Relaxed structures from a DFT study of V on Ru's site at the top of the slip by 1/3[1-100] on (0001) in Ru (P63/mmc)

They can include metastable forms and reference structures, such as a clean host or a free molecule. Learned potentials proposed many of the starting structures, and made any amorphous part.

A guest at one site (Ru119V), relaxed in r2SCAN with the slip held:
120
Lattice="8.1128 -4.6839 0 0 9.3679 0 0 0.8743 21.4274" pbc="T T T"
Ru 5.408 -1.562 0.992
Ru 1.353 0.779 0.995
Ru 4.056 0.779 0.995
Ru 6.763 0.781 0.994
Ru 0 3.123 1.001
Ru 2.704 3.123 0.99
Ru 5.408 3.123 1.001
Ru 1.351 5.466 0.994
Ru 4.058 5.466 0.994
Ru 6.759 5.465 0.994
Ru 0 7.806 0.992
Ru 2.704 7.808 0.997
Ru 8.112 -3.12 3.129
Ru 4.051 -0.782 3.141
Ru 6.759 -0.782 3.143
Ru 2.704 1.561 3.15
Ru 5.409 1.564 3.129
Ru 1.347 3.902 3.132
Ru 4.061 3.902 3.132
Ru 6.762 3.902 3.143
Ru 0.001 6.246 3.141
Ru 2.704 6.247 3.145
Ru 5.407 6.246 3.141
Ru 1.358 8.585 3.141
Ru 2.704 3.119 5.246
Ru 5.405 -1.562 5.261
Ru 1.366 0.791 5.277
Ru 4.042 0.791 5.277
Ru 6.761 0.778 5.253
Ru 0.006 3.12 5.263
Ru 5.402 3.12 5.263
Ru 1.351 5.461 5.259
Ru 4.057 5.461 5.259
Ru 6.76 5.462 5.253
Ru 0.003 7.805 5.261
Ru 2.704 7.811 5.274
Ru 8.088 -3.113 7.347
Ru 5.433 1.571 7.347
Ru 4.045 -0.756 7.377
Ru 6.764 -0.777 7.358
V 2.704 1.537 7.397
Ru 8.108 1.557 7.366
Ru 1.35 3.885 7.362
Ru 4.058 3.885 7.362
Ru 6.757 3.907 7.358
Ru 2.704 6.239 7.365
Ru 5.413 6.241 7.366
Ru 1.364 8.612 7.377
Ru 1.345 1.652 9.644
Ru 4.063 1.652 9.644
Ru 6.767 -3.026 9.669
Ru 2.704 -0.691 9.669
Ru 5.413 -0.69 9.666
Ru 8.111 -0.683 9.665
Ru 6.755 1.658 9.669
Ru 2.704 3.995 9.654
Ru 5.41 4.001 9.665
Ru 8.109 3.994 9.666
Ru 1.359 6.34 9.665
Ru 4.049 6.34 9.665
Ru 5.409 -2.248 11.769
Ru 1.354 0.093 11.768
Ru 4.054 0.093 11.768
Ru 6.759 0.094 11.77
Ru 0.005 2.436 11.769
Ru 2.704 2.435 11.757
Ru 5.404 2.436 11.769
Ru 1.354 4.778 11.767
Ru 4.055 4.778 11.767
Ru 6.762 4.778 11.77
Ru 0 7.12 11.769
Ru 2.704 7.118 11.774
Ru 6.76 -3.028 13.885
Ru 2.704 -0.686 13.89
Ru 5.407 -0.686 13.886
Ru 1.355 1.655 13.887
Ru 4.054 1.655 13.887
Ru 6.761 1.656 13.885
Ru 0.001 3.997 13.885
Ru 2.704 3.994 13.884
Ru 5.408 3.997 13.885
Ru 1.351 6.338 13.887
Ru 4.058 6.338 13.887
Ru 0.001 8.681 13.886
Ru 5.409 -2.248 16.034
Ru 1.352 0.093 16.033
Ru 4.057 0.093 16.033
Ru 6.761 0.093 16.032
Ru 0.001 2.437 16.03
Ru 2.704 2.436 16.031
Ru 5.408 2.437 16.03
Ru 8.112 2.435 16.034
Ru 1.351 4.777 16.032
Ru 4.057 4.777 16.032
Ru 6.761 4.777 16.032
Ru 2.704 7.12 16.033
Ru 6.761 -3.029 18.166
Ru 2.704 -0.686 18.166
Ru 5.408 -0.687 18.166
Ru 1.354 1.656 18.165
Ru 4.055 1.656 18.165
Ru 6.76 1.655 18.166
Ru 0 3.996 18.166
Ru 2.704 3.996 18.162
Ru 5.408 3.996 18.166
Ru 1.352 6.338 18.166
Ru 4.057 6.338 18.166
Ru 0.001 8.681 18.166
Ru 5.409 -2.248 20.289
Ru 1.354 0.093 20.289
Ru 4.055 0.093 20.289
Ru 6.762 0.093 20.289
Ru 0.001 2.436 20.288
Ru 2.704 2.437 20.299
Ru 5.408 2.436 20.288
Ru 1.351 4.777 20.288
Ru 4.057 4.777 20.288
Ru 6.76 4.777 20.289
Ru 0 7.12 20.289
Ru 2.704 7.121 20.287

A guest at one site (Ru119V), relaxed in r2SCAN with the slip held:
120
Lattice="8.1128 -4.6839 0 0 9.3679 0 0 0.8743 21.4274" pbc="T T T"
Ru 5.408 -1.56 0.995
Ru 1.352 0.779 1.013
Ru 4.058 0.777 0.99
Ru 6.76 0.78 0.995
Ru 0.002 3.127 0.989
Ru 2.702 3.127 0.989
Ru 5.409 3.123 0.995
Ru 8.108 3.123 0.989
Ru 1.352 5.464 0.995
Ru 4.057 5.464 0.995
Ru 6.759 5.461 0.99
Ru 2.709 7.807 0.989
Ru 4.053 -0.779 3.143
Ru 6.76 -0.782 3.142
Ru 0.008 1.556 3.141
Ru 2.696 1.556 3.141
Ru 5.407 1.562 3.142
Ru 1.352 3.901 3.142
Ru 4.057 3.902 3.142
Ru 6.764 3.905 3.143
Ru 0.001 6.246 3.142
Ru 2.703 6.246 3.142
Ru 5.41 6.246 3.142
Ru 1.352 8.598 3.145
Ru 5.408 -1.56 5.256
V 1.352 0.782 5.297
Ru 4.044 0.772 5.258
Ru 6.761 0.779 5.256
Ru 0.011 3.121 5.256
Ru 2.693 3.121 5.256
Ru 5.41 3.124 5.256
Ru 8.109 3.132 5.259
Ru 1.352 5.464 5.256
Ru 4.056 5.463 5.256
Ru 6.774 5.456 5.258
Ru 2.708 7.816 5.259
Ru 1.352 8.599 7.342
Ru 4.048 -0.778 7.365
Ru 6.76 -0.779 7.357
Ru 0.008 1.554 7.354
Ru 2.696 1.554 7.354
Ru 5.409 1.561 7.357
Ru 1.352 3.899 7.362
Ru 4.057 3.905 7.357
Ru 6.77 3.906 7.365
Ru -0.001 6.244 7.36
Ru 2.705 6.244 7.36
Ru 5.408 6.245 7.357
Ru 6.759 -3.025 9.664
Ru 2.708 -0.684 9.672
Ru 5.409 -0.688 9.665
Ru 1.352 1.644 9.656
Ru 4.059 1.659 9.664
Ru 6.762 1.655 9.667
Ru 0.001 3.997 9.664
Ru 2.704 3.997 9.664
Ru 5.409 3.996 9.665
Ru 8.109 4 9.672
Ru 1.352 6.339 9.665
Ru 4.055 6.339 9.667
Ru 5.409 -2.249 11.767
Ru 1.352 0.095 11.77
Ru 4.055 0.095 11.767
Ru 6.762 0.093 11.768
Ru 0.002 2.436 11.77
Ru 2.702 2.436 11.77
Ru 5.408 2.435 11.767
Ru 8.112 2.435 11.77
Ru 1.352 4.779 11.77
Ru 4.056 4.777 11.768
Ru 6.762 4.779 11.767
Ru 2.705 7.119 11.77
Ru 6.761 -3.029 13.886
Ru 2.705 -0.687 13.888
Ru 5.408 -0.686 13.886
Ru 1.352 1.653 13.887
Ru 4.056 1.655 13.886
Ru 6.761 1.655 13.888
Ru 0 3.998 13.887
Ru 2.705 3.998 13.887
Ru 5.409 3.998 13.886
Ru 8.112 3.997 13.888
Ru 1.352 6.339 13.888
Ru 4.056 6.339 13.888
Ru 5.408 -2.248 16.033
Ru 1.352 0.094 16.033
Ru 4.056 0.094 16.034
Ru 6.761 0.093 16.033
Ru 0.001 2.435 16.031
Ru 2.703 2.435 16.031
Ru 5.409 2.436 16.033
Ru 8.112 2.436 16.034
Ru 1.352 4.777 16.033
Ru 4.057 4.777 16.033
Ru 6.762 4.778 16.034
Ru 2.706 7.12 16.034
Ru 6.763 -3.03 18.167
Ru 2.705 -0.685 18.167
Ru 5.408 -0.686 18.165
Ru 1.352 1.655 18.172
Ru 4.054 1.654 18.167
Ru 6.76 1.655 18.168
Ru 0.001 3.997 18.165
Ru 2.703 3.997 18.165
Ru 5.409 3.997 18.165
Ru 1.352 6.338 18.166
Ru 4.057 6.339 18.168
Ru -0.001 8.683 18.167
Ru 5.408 -2.248 20.287
Ru 1.352 0.095 20.292
Ru 4.055 0.094 20.292
Ru 6.761 0.095 20.286
Ru 0.001 2.436 20.292
Ru 2.703 2.436 20.292
Ru 5.409 2.435 20.287
Ru 1.352 4.776 20.292
Ru 4.056 4.779 20.286
Ru 6.762 4.777 20.292
Ru -0.001 7.119 20.287
Ru 2.705 7.119 20.287

A guest at one site (Ru119V), relaxed in r2SCAN with the slip held:
120
Lattice="8.1128 -4.6839 0 0 9.3679 0 0 0.8743 21.4274" pbc="T T T"
Ru 5.409 -1.559 0.995
Ru 1.36 0.785 1.001
Ru 4.049 0.785 1.001
Ru 6.759 0.779 0.994
Ru 0.002 3.121 0.998
Ru 2.704 3.113 1.003
Ru 5.406 3.121 0.998
Ru 1.353 5.464 0.995
Ru 4.055 5.464 0.995
Ru 6.763 5.463 0.994
Ru 0 7.809 0.995
Ru 2.704 7.808 0.995
Ru 4.046 -0.779 3.139
Ru 6.76 -0.781 3.14
Ru 0.006 1.57 3.139
V 2.704 1.562 3.142
Ru 5.402 1.57 3.139
Ru 1.347 3.894 3.138
Ru 4.061 3.894 3.138
Ru 6.761 3.903 3.14
Ru 0.001 6.245 3.141
Ru 2.704 6.244 3.139
Ru 5.408 6.245 3.141
Ru 1.363 8.589 3.139
Ru 2.704 3.111 5.247
Ru 5.408 -1.558 5.257
Ru 1.361 0.784 5.251
Ru 4.047 0.784 5.251
Ru 6.758 0.778 5.258
Ru 0.002 3.122 5.256
Ru 5.406 3.122 5.256
Ru 1.355 5.465 5.257
Ru 4.054 5.465 5.257
Ru 6.764 5.462 5.258
Ru 0.001 7.809 5.257
Ru 2.704 7.808 5.255
Ru 2.704 1.566 7.34
Ru 8.104 -3.121 7.365
Ru 4.054 -0.783 7.368
Ru 6.76 -0.783 7.359
Ru 5.418 1.563 7.365
Ru 1.352 3.903 7.369
Ru 4.057 3.903 7.369
Ru 6.761 3.901 7.359
Ru 0 6.246 7.36
Ru 2.704 6.247 7.359
Ru 5.409 6.246 7.36
Ru 1.355 8.585 7.368
Ru 6.761 -3.029 9.664
Ru 2.704 -0.689 9.67
Ru 5.41 -0.686 9.667
Ru 1.354 1.653 9.663
Ru 4.055 1.653 9.663
Ru 6.76 1.655 9.664
Ru 0.003 3.999 9.664
Ru 2.704 3.994 9.663
Ru 5.406 3.999 9.664
Ru 8.112 3.998 9.667
Ru 1.352 6.34 9.665
Ru 4.057 6.34 9.665
Ru 5.409 -2.249 11.771
Ru 1.352 0.093 11.77
Ru 4.056 0.093 11.77
Ru 6.761 0.094 11.77
Ru 0.002 2.436 11.767
Ru 2.704 2.435 11.766
Ru 5.407 2.436 11.767
Ru 1.352 4.778 11.77
Ru 4.056 4.778 11.77
Ru 6.761 4.778 11.77
Ru 0 7.119 11.771
Ru 2.704 7.12 11.771
Ru 6.761 -3.029 13.887
Ru 2.704 -0.686 13.889
Ru 5.408 -0.687 13.888
Ru 1.354 1.656 13.887
Ru 4.055 1.656 13.887
Ru 6.76 1.655 13.887
Ru 0.001 3.996 13.888
Ru 2.704 3.996 13.887
Ru 5.407 3.996 13.888
Ru 1.351 6.339 13.888
Ru 4.057 6.339 13.888
Ru 0 8.681 13.888
Ru 5.409 -2.248 16.034
Ru 1.353 0.093 16.033
Ru 4.056 0.093 16.033
Ru 6.761 0.093 16.033
Ru 0.001 2.436 16.033
Ru 2.704 2.436 16.04
Ru 5.408 2.436 16.033
Ru 1.351 4.777 16.033
Ru 4.057 4.777 16.033
Ru 6.761 4.777 16.033
Ru 0 7.12 16.034
Ru 2.704 7.12 16.032
Ru 6.76 -3.029 18.165
Ru 2.704 -0.685 18.168
Ru 5.409 -0.687 18.165
Ru 1.353 1.655 18.168
Ru 4.055 1.655 18.168
Ru 6.761 1.655 18.165
Ru 0.002 3.996 18.169
Ru 2.704 3.997 18.168
Ru 5.406 3.996 18.169
Ru 1.352 6.339 18.165
Ru 4.057 6.339 18.165
Ru 0 8.681 18.165
Ru 5.409 -2.248 20.288
Ru 8.112 -2.245 20.286
Ru 1.355 0.091 20.286
Ru 4.053 0.091 20.286
Ru 6.761 0.093 20.29
Ru 2.704 2.436 20.305
Ru 5.41 2.439 20.286
Ru 1.349 4.777 20.286
Ru 4.06 4.777 20.286
Ru 6.761 4.777 20.29
Ru 0 7.12 20.288
Ru 2.704 7.119 20.289

A guest at one site (Ru119V), relaxed in r2SCAN with the slip held:
120
Lattice="8.1128 -4.6839 0 0 9.3679 0 0 0.8743 21.4274" pbc="T T T"
Ru 5.408 -1.562 0.994
V 1.352 0.782 0.986
Ru 4.05 0.771 0.994
Ru 6.761 0.78 0.994
Ru 0.012 3.121 0.995
Ru 2.692 3.121 0.995
Ru 5.409 3.122 0.994
Ru 8.109 3.133 0.993
Ru 1.352 5.465 0.995
Ru 4.056 5.464 0.994
Ru 6.767 5.455 0.994
Ru 2.708 7.817 0.993
Ru 4.053 -0.778 3.136
Ru 6.76 -0.783 3.138
Ru 0.008 1.556 3.134
Ru 2.696 1.556 3.134
Ru 5.407 1.562 3.14
Ru 1.352 3.901 3.137
Ru 4.057 3.901 3.138
Ru 6.764 3.906 3.136
Ru 0 6.247 3.139
Ru 2.704 6.247 3.139
Ru 5.41 6.246 3.14
Ru 1.352 8.595 3.136
Ru 5.409 -1.561 5.256
Ru 1.352 0.78 5.25
Ru 4.056 0.777 5.261
Ru 6.761 0.779 5.259
Ru 0.003 3.125 5.26
Ru 2.701 3.125 5.26
Ru 5.408 3.123 5.256
Ru 8.108 3.123 5.262
Ru 1.352 5.467 5.254
Ru 4.056 5.463 5.259
Ru 6.762 5.461 5.261
Ru 2.709 7.807 5.262
Ru 8.112 -3.119 7.362
Ru 4.053 -0.78 7.361
Ru 6.76 -0.781 7.362
Ru 2.705 1.565 7.362
Ru 5.41 1.56 7.364
Ru 8.112 1.56 7.363
Ru 1.352 3.903 7.356
Ru 4.057 3.903 7.362
Ru 6.764 3.904 7.361
Ru 2.705 6.244 7.363
Ru 5.408 6.244 7.364
Ru 1.352 8.582 7.36
Ru 6.761 -3.029 9.665
Ru 2.705 -0.686 9.666
Ru 5.41 -0.687 9.664
Ru 1.352 1.65 9.661
Ru 4.057 1.655 9.665
Ru 6.76 1.655 9.668
Ru 0.001 3.998 9.664
Ru 2.704 3.998 9.664
Ru 5.407 3.997 9.664
Ru 1.352 6.34 9.668
Ru 4.057 6.339 9.668
Ru -0.001 8.682 9.666
Ru 5.409 -2.248 11.77
Ru 1.352 0.094 11.771
Ru 4.056 0.094 11.77
Ru 6.762 0.093 11.769
Ru 0.002 2.436 11.768
Ru 2.702 2.436 11.768
Ru 5.408 2.436 11.77
Ru 1.352 4.777 11.769
Ru 4.055 4.777 11.769
Ru 6.761 4.778 11.77
Ru -0.001 7.12 11.77
Ru 2.705 7.12 11.77
Ru 6.762 -3.03 13.888
Ru 2.705 -0.686 13.888
Ru 5.408 -0.687 13.887
Ru 1.352 1.655 13.895
Ru 4.055 1.654 13.888
Ru 6.76 1.655 13.888
Ru 0.001 3.997 13.888
Ru 2.703 3.997 13.888
Ru 5.409 3.997 13.887
Ru 8.112 3.998 13.888
Ru 1.352 6.338 13.888
Ru 4.057 6.339 13.888
Ru 5.408 -2.249 16.032
Ru 1.352 0.093 16.035
Ru 4.055 0.094 16.036
Ru 6.761 0.095 16.032
Ru 0.001 2.436 16.034
Ru 2.704 2.436 16.034
Ru 5.409 2.435 16.032
Ru 8.112 2.435 16.032
Ru 1.352 4.777 16.035
Ru 4.057 4.778 16.032
Ru 6.762 4.778 16.036
Ru 2.705 7.119 16.032
Ru 6.76 -3.034 18.162
Ru 2.709 -0.685 18.162
Ru 5.409 -0.687 18.167
Ru 1.352 1.655 18.179
Ru 4.057 1.65 18.162
Ru 6.761 1.654 18.165
Ru 0.004 4 18.162
Ru 2.701 4 18.162
Ru 5.408 3.997 18.167
Ru 8.108 3.999 18.162
Ru 1.352 6.34 18.167
Ru 4.057 6.338 18.165
Ru 5.41 -2.247 20.289
Ru 1.352 0.102 20.295
Ru 4.054 0.095 20.294
Ru 6.76 0.092 20.289
Ru 0.008 2.431 20.296
Ru 2.696 2.431 20.296
Ru 5.407 2.437 20.289
Ru 1.352 4.776 20.293
Ru 4.057 4.776 20.289
Ru 6.763 4.779 20.294
Ru 0.002 7.12 20.288
Ru 2.703 7.12 20.288

A guest at one site (Ru119V), relaxed in r2SCAN with the slip held:
120
Lattice="8.1128 -4.6839 0 0 9.3679 0 0 0.8743 21.4274" pbc="T T T"
Ru 5.409 -1.561 0.992
Ru 1.352 0.78 0.978
Ru 4.058 0.777 0.999
Ru 6.76 0.78 0.995
Ru 0.003 3.127 0.998
Ru 2.701 3.127 0.998
Ru 5.408 3.123 0.992
Ru 8.108 3.123 0.999
Ru 1.352 5.465 0.992
Ru 4.057 5.464 0.995
Ru 6.759 5.461 0.999
Ru 2.709 7.807 0.999
Ru 4.055 -0.78 3.138
Ru 6.761 -0.779 3.141
Ru 0.001 1.562 3.137
Ru 2.703 1.562 3.137
Ru 5.41 1.561 3.141
Ru 8.111 1.56 3.141
Ru 1.352 3.901 3.138
Ru 4.057 3.905 3.141
Ru 6.762 3.904 3.138
Ru 2.706 6.244 3.141
Ru 5.408 6.245 3.141
Ru 1.352 8.588 3.138
Ru 5.408 -1.561 5.258
Ru 1.352 0.781 5.253
Ru 4.054 0.78 5.258
Ru 6.76 0.781 5.258
Ru 0 3.123 5.258
Ru 2.704 3.123 5.258
Ru 5.409 3.123 5.258
Ru 1.352 5.464 5.257
Ru 4.057 5.465 5.258
Ru 6.763 5.464 5.258
Ru 0 7.806 5.258
Ru 2.704 7.806 5.258
Ru 4.055 -0.781 7.362
Ru 6.761 -0.78 7.362
Ru 0.001 1.561 7.364
Ru 2.703 1.561 7.364
Ru 5.408 1.561 7.362
Ru 1.352 3.904 7.36
Ru 4.056 3.904 7.362
Ru 6.762 3.903 7.362
Ru 0 6.244 7.36
Ru 2.704 6.244 7.36
Ru 5.409 6.245 7.362
Ru 1.352 8.588 7.363
Ru 6.761 -3.031 9.666
Ru 2.704 -0.685 9.665
Ru 5.409 -0.687 9.665
Ru 1.352 1.655 9.674
Ru 4.057 1.653 9.666
Ru 6.761 1.656 9.667
Ru 0.001 3.996 9.665
Ru 2.703 3.996 9.665
Ru 5.408 3.997 9.665
Ru 1.352 6.339 9.665
Ru 4.056 6.34 9.667
Ru 0.001 8.682 9.665
Ru 5.409 -2.248 11.768
Ru 1.352 0.095 11.772
Ru 4.055 0.094 11.771
Ru 6.761 0.094 11.767
Ru 0.001 2.435 11.772
Ru 2.703 2.435 11.772
Ru 5.408 2.436 11.768
Ru 1.352 4.777 11.771
Ru 4.056 4.778 11.767
Ru 6.762 4.778 11.771
Ru 0 7.119 11.769
Ru 2.705 7.119 11.769
Ru 6.76 -3.033 13.884
Ru 2.709 -0.685 13.884
Ru 5.409 -0.687 13.888
Ru 1.352 1.654 13.905
Ru 4.057 1.651 13.884
Ru 6.76 1.654 13.887
Ru 0.003 4 13.883
Ru 2.701 4 13.883
Ru 5.408 3.997 13.888
Ru 8.108 3.999 13.884
Ru 1.352 6.339 13.889
Ru 4.057 6.338 13.887
Ru 5.411 -2.248 16.034
Ru 1.352 0.102 16.04
Ru 4.054 0.095 16.036
Ru 6.76 0.092 16.035
Ru 0.008 2.431 16.04
Ru 2.696 2.431 16.04
Ru 5.407 2.436 16.034
Ru 1.352 4.776 16.036
Ru 4.057 4.776 16.035
Ru 6.763 4.779 16.036
Ru 0.001 7.12 16.034
Ru 2.703 7.12 16.034
Ru 6.768 -3.037 18.166
Ru 2.708 -0.676 18.165
Ru 5.409 -0.687 18.166
Ru 4.049 1.647 18.166
V 1.352 1.655 18.165
Ru 6.761 1.655 18.166
Ru 0.012 3.995 18.165
Ru 2.693 3.995 18.165
Ru 5.408 3.997 18.166
Ru 8.109 4.008 18.165
Ru 1.352 6.34 18.167
Ru 4.056 6.339 18.166
Ru 5.41 -2.247 20.288
Ru 1.352 0.103 20.281
Ru 4.054 0.095 20.286
Ru 6.76 0.091 20.287
Ru 0.009 2.43 20.282
Ru 2.696 2.43 20.282
Ru 5.407 2.437 20.288
Ru 1.352 4.776 20.285
Ru 4.057 4.775 20.287
Ru 6.763 4.779 20.286
Ru 0.002 7.121 20.288
Ru 2.703 7.121 20.288
